Relaxed structures: F-43m BAs(110) on R-3m KTbS2(10-14)

6 cells of BAs(110) on 3 of KTbS2(10-14), with [1-1-1] along [20-2-1]; the film is strained by +4.4% and +3.5% in the plane and −0.9% along its normal. The learned potential PET-MAD placed the film on the substrate, for up to three pairs of terminations. DFT then relaxed up to 6 Å on each side of the interface, with the rest of the substrate held and the rest of the film rigid, and the same atoms of each slab alone.

The interface (84 As, 84 B, 21 K, 42 S and 21 Tb atoms), relaxed in r2SCAN+rVV10:
252
Lattice="0 8.6423 0 -12.1148 0 0 0 0 56" pbc="T T F"
K -12.109 5.933 6.64
K -8.071 5.933 6.64
K -4.033 5.933 6.64
S -10.093 8.427 6.634
S -6.055 8.427 6.634
S -2.017 8.427 6.634
Tb -8.077 1.52 7.015
Tb -4.038 1.52 7.015
Tb 0 1.52 7.015
S -10.094 3.438 6.984
S -6.056 3.438 6.984
S -2.018 3.438 6.984
S -8.076 1.644 9.658
S -4.038 1.644 9.658
S 0 1.644 9.658
Tb -10.096 3.558 9.731
Tb -6.058 3.558 9.731
Tb -2.02 3.558 9.731
K -10.094 7.818 9.731
K -6.056 7.818 9.731
K -2.018 7.818 9.731
S -8.077 5.407 9.911
S -4.039 5.407 9.911
S -0.001 5.407 9.911
S -10.096 3.533 12.505
S -6.057 3.533 12.505
S -2.019 3.533 12.505
K -8.076 1.095 12.683
K -4.038 1.095 12.683
K 0 1.095 12.683
Tb -8.076 5.416 12.683
Tb -4.038 5.416 12.683
Tb 0 5.416 12.683
S -10.096 7.299 12.861
S -6.057 7.299 12.861
S -2.019 7.299 12.861
S -8.076 5.42 15.45
S -4.038 5.42 15.45
S 0 5.42 15.45
K -10.096 2.982 15.628
K -6.057 2.982 15.628
K -2.019 2.982 15.628
Tb -10.096 7.303 15.628
Tb -6.057 7.303 15.628
Tb -2.019 7.303 15.628
S -8.076 0.543 15.806
S -4.038 0.543 15.806
S 0 0.543 15.806
S -10.096 7.307 18.395
S -6.057 7.307 18.395
S -2.019 7.307 18.395
Tb -8.076 0.547 18.572
Tb -4.038 0.547 18.572
Tb 0 0.547 18.572
K -8.076 4.868 18.572
K -4.038 4.868 18.572
K 0 4.868 18.572
S -10.096 2.43 18.75
S -6.057 2.43 18.75
S -2.019 2.43 18.75
S -12.103 0.526 21.344
S -4.03 0.557 21.321
S -8.066 0.531 21.364
K -6.061 6.743 21.429
Tb -6.066 2.401 21.533
Tb -1.988 2.412 21.484
K -10.061 6.781 21.531
K -2.015 6.765 21.463
Tb -10.083 2.42 21.566
S -4.03 4.29 21.579
S -12.071 4.363 21.702
S -8.083 4.305 21.809
S -10.14 2.438 24.239
S -2 2.485 24.185
Tb -4.01 4.433 24.218
S -5.948 2.426 24.334
Tb -0.08 4.318 24.412
S -6.047 6.154 24.356
K -4.011 8.64 24.409
S -2.021 6.203 24.475
Tb -7.93 4.196 24.573
K -0.066 0.067 24.662
K -8.014 8.63 24.751
S -9.977 5.716 25.658
As -2.479 2.325 27.546
As -8.444 2.357 27.526
As -0.399 5.141 27.526
As -6.484 5.156 27.545
B -10.519 5.991 27.504
As -10.517 8.153 27.519
As -4.468 8.067 27.552
B -2.656 0.315 28.025
B -8.71 0.351 27.991
B -0.634 3.174 28.008
B -4.666 6.05 27.989
B -6.645 3.182 28.057
As -11.454 2.283 29.234
B -9.502 3.093 29.225
As -9.488 5.219 29.157
As -3.387 5.156 29.239
B -7.507 5.921 29.249
B -1.419 5.905 29.209
As -7.436 8.05 29.226
As -1.344 8.038 29.216
B -11.488 0.18 29.255
B -5.468 0.158 29.266
As -5.383 2.266 29.27
B -3.439 3.038 29.287
B -8.505 0.184 30.911
B -2.436 0.17 30.905
As -8.487 2.336 30.895
As -2.407 2.318 30.922
B -6.486 3.061 30.917
B -0.413 3.064 30.91
As -6.468 5.207 30.905
As -0.393 5.205 30.893
B -10.497 5.929 30.873
B -4.466 5.937 30.915
As -10.493 8.076 30.909
As -4.438 8.076 30.914
B -11.514 0.17 32.577
B -5.457 0.17 32.577
As -11.503 2.322 32.576
As -5.446 2.322 32.576
B -9.495 3.051 32.577
B -3.438 3.051 32.577
As -9.484 5.203 32.576
As -3.427 5.203 32.576
B -7.476 5.932 32.577
B -1.419 5.932 32.577
As -7.465 8.083 32.576
As -1.408 8.083 32.576
B -8.485 0.17 34.252
B -2.428 0.17 34.252
As -8.475 2.322 34.252
As -2.417 2.322 34.252
B -6.466 3.051 34.252
B -0.409 3.051 34.252
As -6.456 5.203 34.252
As -0.398 5.203 34.252
B -10.505 5.932 34.252
B -4.447 5.932 34.252
As -10.494 8.083 34.252
As -4.436 8.083 34.252
B -11.514 0.17 35.928
B -5.457 0.17 35.928
As -11.503 2.322 35.928
As -5.446 2.322 35.928
B -9.495 3.051 35.928
B -3.438 3.051 35.928
As -9.484 5.203 35.928
As -3.427 5.203 35.928
B -7.476 5.932 35.928
B -1.419 5.932 35.928
As -7.465 8.083 35.928
As -1.408 8.083 35.928
B -8.485 0.17 37.604
B -2.428 0.17 37.604
As -8.475 2.322 37.603
As -2.417 2.322 37.603
B -6.466 3.051 37.604
B -0.409 3.051 37.604
As -6.456 5.203 37.603
As -0.398 5.203 37.603
B -10.505 5.932 37.604
B -4.447 5.932 37.604
As -10.494 8.083 37.603
As -4.436 8.083 37.603
B -11.514 0.17 39.279
B -5.457 0.17 39.279
As -11.503 2.322 39.279
As -5.446 2.322 39.279
B -9.495 3.051 39.279
B -3.438 3.051 39.279
As -9.484 5.203 39.279
As -3.427 5.203 39.279
B -7.476 5.932 39.279
B -1.419 5.932 39.279
As -7.465 8.083 39.279
As -1.408 8.083 39.279
B -8.485 0.17 40.955
B -2.428 0.17 40.955
As -8.475 2.322 40.955
As -2.417 2.322 40.955
B -6.466 3.051 40.955
B -0.409 3.051 40.955
As -6.456 5.203 40.955
As -0.398 5.203 40.955
B -10.505 5.932 40.955
B -4.447 5.932 40.955
As -10.494 8.083 40.955
As -4.436 8.083 40.955
B -11.514 0.17 42.631
B -5.457 0.17 42.631
As -11.503 2.322 42.63
As -5.446 2.322 42.63
B -9.495 3.051 42.631
B -3.438 3.051 42.631
As -9.484 5.203 42.63
As -3.427 5.203 42.63
B -7.476 5.932 42.631
B -1.419 5.932 42.631
As -7.465 8.083 42.63
As -1.408 8.083 42.63
B -8.485 0.17 44.306
B -2.428 0.17 44.306
As -8.475 2.322 44.306
As -2.417 2.322 44.306
B -6.466 3.051 44.306
B -0.409 3.051 44.306
As -6.456 5.203 44.306
As -0.398 5.203 44.306
B -10.505 5.932 44.306
B -4.447 5.932 44.306
As -10.494 8.083 44.306
As -4.436 8.083 44.306
B -11.522 0.176 45.977
B -5.465 0.176 45.977
As -11.511 2.325 45.979
As -5.454 2.325 45.979
B -9.503 3.057 45.977
B -3.446 3.057 45.977
As -9.492 5.206 45.979
As -3.435 5.206 45.979
B -7.484 5.938 45.977
B -1.427 5.938 45.977
As -7.473 8.086 45.979
As -1.416 8.086 45.979
B -8.484 0.171 47.662
B -2.427 0.171 47.662
As -8.432 2.288 47.665
As -2.374 2.288 47.665
B -6.465 3.052 47.662
B -0.408 3.052 47.662
As -6.412 5.168 47.665
As -0.355 5.168 47.665
B -10.503 5.933 47.662
B -4.446 5.933 47.662
As -10.451 8.049 47.665
As -4.393 8.049 47.665
B -11.724 0.311 48.911
B -5.666 0.311 48.911
B -9.705 3.192 48.911
B -3.647 3.192 48.911
B -7.685 6.072 48.911
B -1.628 6.072 48.911
As -11.52 2.323 49.397
As -5.462 2.323 49.397
As -9.5 5.204 49.397
As -3.443 5.204 49.397
As -7.481 8.085 49.397
As -1.424 8.085 49.397

The strained slab of F-43m BAs(110) alone (84 As and 84 B atoms), relaxed in r2SCAN+rVV10:
168
Lattice="0 8.6423 0 -12.1148 0 0 0 0 35.84" pbc="T T F"
As -8.485 2.343 6.964
As -2.429 2.343 6.964
As -6.466 5.224 6.964
As -0.409 5.223 6.963
As -10.504 8.104 6.964
As -4.446 8.105 6.964
B -8.691 0.334 7.471
B -2.632 0.333 7.47
B -6.672 3.215 7.472
B -0.614 3.214 7.471
B -10.71 6.095 7.471
B -4.652 6.095 7.47
B -11.497 0.182 8.71
B -5.441 0.182 8.71
As -11.445 2.302 8.705
As -5.388 2.302 8.705
B -9.479 3.063 8.71
B -3.422 3.063 8.71
As -9.426 5.183 8.704
As -3.369 5.183 8.705
B -7.459 5.944 8.71
B -1.402 5.944 8.709
As -7.408 8.064 8.705
As -1.35 8.064 8.705
B -8.485 0.191 10.385
B -2.427 0.192 10.384
As -8.465 2.338 10.379
As -2.408 2.338 10.379
B -6.465 3.073 10.384
B -0.408 3.072 10.384
As -6.445 5.219 10.379
As -0.389 5.219 10.378
B -10.503 5.953 10.384
B -4.445 5.954 10.384
As -10.485 8.099 10.379
As -4.427 8.1 10.379
B -11.503 0.185 12.054
B -5.446 0.185 12.054
As -11.492 2.337 12.053
As -5.435 2.337 12.053
B -9.484 3.066 12.054
B -3.427 3.066 12.054
As -9.473 5.217 12.053
As -3.416 5.217 12.053
B -7.465 5.947 12.054
B -1.407 5.947 12.054
As -7.454 8.098 12.053
As -1.397 8.098 12.053
B -8.474 0.185 13.729
B -2.417 0.185 13.729
As -8.464 2.337 13.729
As -2.406 2.337 13.729
B -6.455 3.066 13.729
B -0.398 3.066 13.729
As -6.445 5.217 13.729
As -0.387 5.217 13.729
B -10.493 5.947 13.729
B -4.436 5.947 13.729
As -10.483 8.098 13.729
As -4.426 8.098 13.729
B -11.503 0.185 15.405
B -5.446 0.185 15.405
As -11.492 2.337 15.405
As -5.435 2.337 15.405
B -9.484 3.066 15.405
B -3.427 3.066 15.405
As -9.473 5.217 15.405
As -3.416 5.217 15.405
B -7.465 5.947 15.405
B -1.407 5.947 15.405
As -7.454 8.098 15.405
As -1.397 8.098 15.405
B -8.474 0.185 17.081
B -2.417 0.185 17.081
As -8.464 2.337 17.081
As -2.406 2.337 17.081
B -6.455 3.066 17.081
B -0.398 3.066 17.081
As -6.445 5.217 17.081
As -0.387 5.217 17.081
B -10.493 5.947 17.081
B -4.436 5.947 17.081
As -10.483 8.098 17.081
As -4.426 8.098 17.081
B -11.503 0.185 18.756
B -5.446 0.185 18.756
As -11.492 2.337 18.756
As -5.435 2.337 18.756
B -9.484 3.066 18.756
B -3.427 3.066 18.756
As -9.473 5.217 18.756
As -3.416 5.217 18.756
B -7.465 5.947 18.756
B -1.407 5.947 18.756
As -7.454 8.098 18.756
As -1.397 8.098 18.756
B -8.474 0.185 20.432
B -2.417 0.185 20.432
As -8.464 2.337 20.432
As -2.406 2.337 20.432
B -6.455 3.066 20.432
B -0.398 3.066 20.432
As -6.445 5.217 20.432
As -0.387 5.217 20.432
B -10.493 5.947 20.432
B -4.436 5.947 20.432
As -10.483 8.098 20.432
As -4.426 8.098 20.432
B -11.503 0.185 22.108
B -5.446 0.185 22.108
As -11.492 2.337 22.108
As -5.435 2.337 22.108
B -9.484 3.066 22.108
B -3.427 3.066 22.108
As -9.473 5.217 22.108
As -3.416 5.217 22.108
B -7.465 5.947 22.108
B -1.407 5.947 22.108
As -7.454 8.098 22.108
As -1.397 8.098 22.108
B -8.474 0.185 23.784
B -2.417 0.185 23.784
As -8.464 2.337 23.783
As -2.406 2.337 23.783
B -6.455 3.066 23.784
B -0.398 3.066 23.784
As -6.445 5.217 23.783
As -0.387 5.217 23.783
B -10.493 5.947 23.784
B -4.436 5.947 23.784
As -10.483 8.098 23.783
As -4.426 8.098 23.783
B -11.511 0.191 25.454
B -5.454 0.191 25.454
As -11.501 2.34 25.456
As -5.443 2.34 25.456
B -9.492 3.072 25.454
B -3.435 3.072 25.454
As -9.481 5.221 25.456
As -3.424 5.221 25.456
B -7.473 5.952 25.454
B -1.416 5.952 25.454
As -7.462 8.101 25.456
As -1.405 8.101 25.456
B -8.473 0.186 27.139
B -2.416 0.186 27.139
As -8.421 2.303 27.142
As -2.363 2.303 27.142
B -6.454 3.067 27.139
B -0.397 3.067 27.139
As -6.401 5.183 27.142
As -0.344 5.183 27.142
B -10.492 5.947 27.139
B -4.435 5.947 27.139
As -10.44 8.064 27.142
As -4.382 8.064 27.142
B -11.713 0.326 28.388
B -5.655 0.326 28.388
B -9.694 3.206 28.388
B -3.636 3.206 28.388
B -7.674 6.087 28.388
B -1.617 6.087 28.388
As -11.508 2.338 28.873
As -5.451 2.338 28.873
As -9.489 5.219 28.873
As -3.432 5.219 28.873
As -7.47 8.1 28.873
As -1.413 8.1 28.873
